Relaxed structures: P-3m1 HfTe2(0001) on Fm-3m TiN(100)

10 cells of HfTe2(0001) on 15 of TiN(100), with [1-100] along [01-3]; the film is strained by +1.3% and −2.5% in the plane and +0.6% along its normal. The learned potential PET-MAD placed the film on the substrate, for up to three pairs of terminations. DFT then relaxed up to 6 Å on each side of the interface, with the rest of the substrate held and the rest of the film rigid, and the same atoms of each slab alone.

The interface (20 Hf, 90 N, 40 Te and 90 Ti atoms), relaxed in r2SCAN+rVV10:
240
Lattice="2.9929 5.9858 0 -17.9574 8.9787 0 0 0 38.4" pbc="T T F"
N 0.001 0 7.185
N -5.984 2.993 7.185
N -2.991 2.993 7.185
N 0.001 2.993 7.185
N -11.97 5.985 7.185
N -8.977 5.985 7.185
N -5.984 5.985 7.185
N -2.991 5.985 7.185
N 0.001 5.985 7.185
N -14.963 8.978 7.185
N -11.97 8.978 7.185
N -8.977 8.978 7.185
N -5.984 8.978 7.185
N -14.963 11.971 7.185
N -11.97 11.971 7.185
Ti -1.496 1.494 7.367
Ti -7.482 4.487 7.367
Ti -4.489 4.487 7.367
Ti -1.496 4.487 7.367
Ti 1.496 4.487 7.367
Ti -13.468 7.48 7.367
Ti -10.475 7.48 7.367
Ti -7.482 7.48 7.367
Ti -4.489 7.48 7.367
Ti -1.496 7.48 7.367
Ti -16.461 10.473 7.367
Ti -13.468 10.473 7.367
Ti -10.475 10.473 7.367
Ti -7.482 10.473 7.367
Ti -13.468 13.466 7.367
N -1.497 1.495 9.348
N -7.482 4.488 9.348
N -4.49 4.488 9.348
N -1.497 4.488 9.348
N 1.496 4.488 9.348
N -13.468 7.481 9.348
N -10.475 7.481 9.348
N -7.482 7.481 9.348
N -4.49 7.481 9.348
N -1.497 7.481 9.348
N -16.461 10.473 9.348
N -13.468 10.473 9.348
N -10.475 10.473 9.348
N -7.482 10.473 9.348
N -13.468 13.466 9.348
Ti -2.995 2.991 9.368
Ti -0.002 2.991 9.368
Ti -8.981 5.984 9.368
Ti -5.988 5.984 9.368
Ti -2.995 5.984 9.368
Ti -0.002 5.984 9.368
Ti 2.991 5.984 9.368
Ti -14.967 8.977 9.368
Ti -11.974 8.977 9.368
Ti -8.981 8.977 9.368
Ti -5.988 8.977 9.368
Ti -2.995 8.977 9.368
Ti -14.967 11.97 9.368
Ti -11.974 11.97 9.368
Ti -8.981 11.97 9.368
Ti -1.499 1.496 11.448
Ti -7.485 4.489 11.448
Ti -4.492 4.489 11.448
Ti -1.499 4.489 11.448
Ti 1.494 4.489 11.448
Ti -13.471 7.482 11.448
Ti -10.478 7.482 11.448
Ti -7.485 7.482 11.448
Ti -4.492 7.482 11.448
Ti -1.499 7.482 11.448
Ti -16.464 10.475 11.448
Ti -13.471 10.475 11.448
Ti -10.478 10.475 11.448
Ti -7.485 10.475 11.448
Ti -13.471 13.468 11.448
N -2.993 2.992 11.478
N -0.001 2.992 11.478
N -8.979 5.984 11.478
N -5.986 5.984 11.478
N -2.993 5.984 11.478
N 0 5.984 11.478
N 2.992 5.984 11.478
N -14.965 8.977 11.478
N -11.972 8.977 11.478
N -8.979 8.977 11.478
N -5.986 8.977 11.478
N -2.993 8.977 11.478
N -14.965 11.97 11.478
N -11.972 11.97 11.478
N -8.979 11.97 11.478
N -1.499 1.499 13.544
N -1.499 4.494 13.55
N 1.494 4.489 13.536
N -16.462 10.474 13.532
N -13.469 10.47 13.546
N -13.469 13.466 13.539
Ti -5.99 2.997 13.613
Ti -2.994 2.998 13.599
Ti -0.006 2.995 13.59
N -7.484 4.49 13.565
N -4.492 4.493 13.558
Ti -8.98 5.983 13.613
Ti -5.988 5.988 13.615
Ti -2.996 5.991 13.605
Ti -0.003 5.99 13.596
Ti 2.99 5.985 13.585
N -13.469 7.476 13.551
N -10.476 7.477 13.56
N -7.484 7.481 13.565
N -4.491 7.485 13.563
N -1.499 7.487 13.553
Ti -14.963 8.974 13.592
Ti -11.973 8.973 13.6
Ti -8.979 8.973 13.614
Ti -5.987 8.979 13.612
N -10.476 10.469 13.554
N -7.484 10.472 13.563
Ti -14.962 11.97 13.586
Ti -11.974 11.965 13.596
Ti -8.979 11.965 13.609
Ti 1.496 4.494 15.636
Ti -16.464 10.473 15.631
Ti -13.467 13.461 15.644
N -0.002 0 15.682
Ti -1.503 1.504 15.651
N -5.981 2.999 15.723
N -2.987 3.002 15.711
N -0.001 2.997 15.684
Ti -7.495 4.495 15.695
Ti -4.472 4.496 15.683
Ti -1.5 4.501 15.664
N -8.983 5.987 15.733
N -5.983 5.984 15.733
N -2.986 5.998 15.721
N 0.003 5.99 15.701
Ti -13.477 7.47 15.668
Ti -10.485 7.475 15.687
Ti -7.481 7.478 15.697
Ti -4.495 7.485 15.691
Ti -1.482 7.49 15.674
N -14.969 8.973 15.691
N -11.982 8.964 15.715
N -8.985 8.975 15.727
N -5.987 8.976 15.731
Ti -13.463 10.463 15.656
Ti -10.499 10.466 15.676
Ti -7.473 10.469 15.692
N -14.966 11.968 15.681
N -11.98 11.964 15.706
N -8.988 11.959 15.721
Ti 0.001 -0.001 17.669
Ti -5.969 3 17.712
Ti -2.958 3 17.741
Ti 0.011 2.989 17.665
N 1.511 4.469 17.733
Ti -5.971 5.964 17.749
Ti -2.962 6.011 17.741
Ti 0.031 5.977 17.702
Ti -14.988 8.986 17.677
Ti -12.008 8.957 17.744
Ti -8.999 8.989 17.721
N -16.468 10.484 17.715
Ti -9.005 11.949 17.72
Ti -14.971 11.97 17.661
Ti -12.01 11.971 17.726
N -1.471 1.489 17.775
N -7.48 4.488 17.814
N -4.454 4.489 17.791
N -1.464 4.506 17.786
Ti -8.99 6.003 17.771
N -13.506 7.458 17.778
N -10.504 7.483 17.803
N -7.485 7.481 17.812
N -4.473 7.481 17.814
N -1.458 7.5 17.777
Ti -5.985 8.97 17.779
N -13.499 10.466 17.78
N -10.518 10.464 17.778
N -7.492 10.473 17.811
N -13.49 13.485 17.756
Te -2.148 3.027 20.805
Te -5.662 4.88 20.831
Te 1.212 5.177 20.823
Te -9.147 6.613 20.825
Te -2.411 6.878 20.827
Te -12.68 8.494 20.812
Te -5.933 8.764 20.82
Te -16.335 10.198 20.841
Te -9.376 10.564 20.829
Te -13.004 12.299 20.81
Hf 0.204 3.089 22.532
Hf -3.412 4.898 22.639
Hf -6.908 6.745 22.641
Hf -0.131 6.985 22.614
Hf -10.406 8.553 22.598
Hf -3.667 8.815 22.59
Hf -14.029 10.308 22.619
Hf -10.706 12.436 22.585
Hf -14.395 14.167 22.565
Hf -7.152 10.643 22.669
Te -0.767 1.082 24.29
Te -1.075 4.941 24.328
Te -15.093 8.285 24.309
Te -11.752 10.418 24.329
Te -15.438 12.172 24.285
Te -4.384 2.873 24.361
Te -7.885 4.703 24.384
Te -11.468 6.549 24.354
Te -4.638 6.805 24.374
Te -8.19 8.612 24.383
Te -2.059 2.971 27.594
Te -5.651 4.767 27.594
Te 1.233 5.066 27.594
Te -9.242 6.563 27.594
Te -2.359 6.862 27.594
Te -12.834 8.358 27.594
Te -5.95 8.658 27.594
Te -16.425 10.154 27.594
Te -9.541 10.453 27.594
Te -13.133 12.249 27.594
Hf 0.225 3.041 29.352
Hf -3.367 4.837 29.352
Hf -6.958 6.633 29.352
Hf -0.074 6.932 29.352
Hf -10.55 8.428 29.352
Hf -3.666 8.728 29.352
Hf -14.141 10.224 29.352
Hf -7.257 10.523 29.352
Hf -10.849 12.319 29.352
Hf -14.44 14.115 29.352
Te -0.787 1.028 31.116
Te -4.378 2.824 31.116
Te -7.97 4.62 31.116
Te -1.086 4.919 31.116
Te -11.561 6.415 31.116
Te -4.677 6.715 31.116
Te -15.152 8.211 31.116
Te -8.269 8.51 31.116
Te -11.86 10.306 31.116
Te -15.452 12.102 31.116

The strained slab of P-3m1 HfTe2(0001) alone (20 Hf and 40 Te atoms), relaxed in r2SCAN+rVV10:
60
Lattice="2.9929 5.9858 0 -17.9574 8.9787 0 0 0 24" pbc="T T F"
Te -2.024 3.048 6.822
Te -5.616 4.845 6.822
Te 1.268 5.143 6.822
Te -9.207 6.64 6.822
Te -2.323 6.939 6.822
Te -12.798 8.436 6.822
Te -5.915 8.736 6.822
Te -16.39 10.231 6.822
Te -9.506 10.531 6.822
Te -13.098 12.326 6.822
Hf 0.263 3.119 8.585
Hf -3.328 4.915 8.585
Hf -6.918 6.713 8.586
Hf -0.037 7.01 8.585
Hf -10.51 8.508 8.585
Hf -3.628 8.807 8.585
Hf -14.102 10.303 8.586
Hf -7.219 10.604 8.587
Hf -10.811 12.398 8.586
Hf -14.402 14.193 8.586
Te -0.749 1.109 10.345
Te -4.34 2.905 10.345
Te -7.931 4.701 10.345
Te -1.048 4.999 10.345
Te -11.523 6.497 10.345
Te -4.639 6.796 10.345
Te -15.115 8.292 10.345
Te -8.231 8.592 10.345
Te -11.822 10.387 10.345
Te -15.414 12.182 10.346
Te -2.054 2.971 13.656
Te -5.646 4.767 13.656
Te 1.238 5.066 13.656
Te -9.237 6.563 13.656
Te -2.353 6.862 13.656
Te -12.828 8.359 13.656
Te -5.945 8.658 13.656
Te -16.42 10.154 13.656
Te -9.536 10.454 13.656
Te -13.128 12.249 13.656
Hf 0.23 3.041 15.414
Hf -3.361 4.837 15.414
Hf -6.953 6.633 15.414
Hf -0.069 6.932 15.414
Hf -10.544 8.429 15.414
Hf -3.661 8.728 15.414
Hf -14.136 10.224 15.414
Hf -7.252 10.524 15.414
Hf -10.844 12.319 15.414
Hf -14.435 14.115 15.414
Te -0.781 1.028 17.178
Te -4.373 2.824 17.178
Te -7.964 4.62 17.178
Te -1.081 4.919 17.178
Te -11.556 6.416 17.178
Te -4.672 6.715 17.178
Te -15.147 8.211 17.178
Te -8.264 8.511 17.178
Te -11.855 10.306 17.178
Te -15.447 12.102 17.178
